Relaxed surfaces of OsW7Zr24N48 (Cm)

Miller indices refer to the conventional cell with roughly a = 10.6 Å, b = 17.2 Å, c = 10.9 Å, beta = 90.0°. A slab's termination, or an adsorbate's site, needn't be the most stable one. Unless it was free, the lattice is the bulk crystal's, which may come from another functional.

A (021) slab (96 N, 2 Os, 14 W and 48 Zr atoms, net moment 4 μB), relaxed in r2SCAN with the first 64 atoms held:
160
Lattice="10.6399 0 0 -5.327 13.894 0 0 0 27.9373" pbc="T T F"
N 3.838 11.239 11.542
N -1.476 4.292 11.552
N 3.845 4.296 11.555
N -1.48 11.241 11.56
N 1.183 4.597 11.791
N 6.508 4.621 11.817
N -4.144 11.564 11.812
N 1.18 11.569 11.805
Zr 2.382 2.862 11.986
Zr 7.697 2.87 12.003
Zr -2.945 9.82 12.003
Zr 2.361 9.828 12.014
N 1.453 0.834 12.53
N 6.773 0.832 12.532
N 1.445 7.791 12.54
N 6.76 7.78 12.531
W 4.888 0.936 12.604
W 10.208 0.928 12.614
W -0.44 7.883 12.612
W 4.878 7.886 12.614
N -1.347 6.418 13.243
N 3.971 6.423 13.244
N -1.349 13.375 13.248
N 3.965 13.361 13.248
Zr -0.278 4.518 13.294
Zr 5.035 4.522 13.301
Zr -0.272 11.463 13.309
Zr 5.022 11.453 13.28
N 4.162 2.292 13.673
N 9.482 2.286 13.68
N -1.185 9.233 13.675
N 4.134 9.247 13.685
N 1.505 3.028 14.252
N 6.825 3.022 14.26
N 1.442 9.988 14.269
N 6.807 9.972 14.256
Zr 2.377 0.798 14.635
Zr 7.702 0.78 14.631
Zr -2.945 7.746 14.639
Zr 2.361 7.759 14.643
N 1.29 12.753 14.636
N 1.314 5.842 14.679
N 6.636 5.837 14.692
N -4.021 12.79 14.693
W 2.23 4.386 15.32
W 7.55 4.379 15.328
W -3.107 11.33 15.324
Os 2.257 11.349 15.339
N -1.204 4.482 15.399
N 4.116 4.478 15.403
N -1.221 11.433 15.406
N 4.098 11.446 15.416
Zr -0.285 2.449 15.935
Zr 5.042 2.441 15.933
Zr -0.272 9.402 15.928
Zr 5.022 9.372 15.925
N 3.844 0.695 16.124
N 9.165 0.698 16.127
N 3.838 7.632 16.125
N -1.48 7.65 16.123
N 1.188 1.03 16.381
N 6.503 0.998 16.363
N 1.18 7.965 16.384
N 6.496 7.971 16.378
N 1.334 1.111 7.61
N 6.661 1.125 7.646
N 1.357 8.066 7.642
N 6.662 8.074 7.638
N 1.336 4.266 7.842
N -4.003 11.234 7.842
N 1.331 11.233 7.846
N 6.61 4.29 7.866
Zr 2.17 6.143 8.103
Zr 7.483 6.152 8.098
Zr -3.159 13.093 8.092
Zr 2.185 13.096 8.104
Os 2.101 2.664 8.318
W 7.401 2.689 8.398
W -3.228 9.631 8.389
W 2.096 9.63 8.395
N 3.873 2.628 8.546
N 9.226 2.71 8.617
N -1.401 9.623 8.609
N 3.923 9.637 8.615
Zr 5.045 0.92 9.228
Zr -0.247 1.016 9.236
N -1.482 6.094 9.232
N 3.841 6.097 9.243
Zr -0.289 7.908 9.229
Zr 5.027 7.924 9.232
N -1.484 13.021 9.235
N 3.833 13.042 9.268
N 1.126 6.298 9.795
N 6.454 6.321 9.8
N -4.193 13.259 9.792
N 1.122 13.254 9.792
Zr 0.007 4.449 9.927
Zr 0.005 11.414 9.939
Zr 5.32 11.433 9.927
N 1.203 2.507 10.043
Zr 5.356 4.497 9.961
N 6.552 2.54 10.07
N 1.247 9.48 10.068
N 6.57 9.482 10.064
N 3.939 1.231 11.066
N 9.254 1.231 11.092
N -1.387 8.17 11.08
N 3.933 8.175 11.085
Zr 2.663 6.126 11.27
Zr 7.999 6.135 11.269
Zr -2.661 13.074 11.269
Zr 2.673 13.077 11.267
Zr 0.002 6.134 16.66
Zr 5.326 6.125 16.665
Zr -0.014 13.068 16.653
Zr 5.335 13.094 16.678
N 1.278 4.09 16.848
N 1.254 10.969 16.829
N 6.594 4.078 16.854
N -4.064 11.04 16.85
N 3.908 2.779 17.868
N 9.225 2.781 17.869
N -1.423 9.733 17.874
N 3.901 9.723 17.861
Zr 2.673 0.841 18.002
Zr 7.984 0.834 17.992
Zr -2.652 7.788 17.998
Zr 2.668 7.775 17.998
N 3.786 5.946 18.143
N -1.536 5.951 18.139
N -1.543 12.897 18.135
N 3.782 12.906 18.144
Zr 2.365 4.344 18.706
Zr 7.686 4.345 18.708
N 1.177 6.167 18.694
N 6.496 6.165 18.69
Zr -2.966 11.295 18.707
Zr 2.37 11.282 18.681
N -4.15 13.122 18.695
N 1.166 13.097 18.66
N 1.254 2.635 19.327
N 6.578 2.621 19.316
N 1.24 9.605 19.331
N 6.568 9.579 19.323
W -0.574 2.63 19.547
W 4.753 2.627 19.543
W 4.742 9.575 19.541
W -0.586 9.586 19.552
Zr -0.497 6.113 19.834
Zr 4.826 6.111 19.837
Zr -0.494 13.052 19.825
Zr 4.816 13.061 19.839
N 3.982 1.021 20.082
N 9.293 1.029 20.095
N -1.35 7.975 20.088
N 3.967 7.972 20.083
N -1.323 4.189 20.297
N 4.01 4.185 20.298
N -1.342 11.142 20.299
N 3.993 11.132 20.287
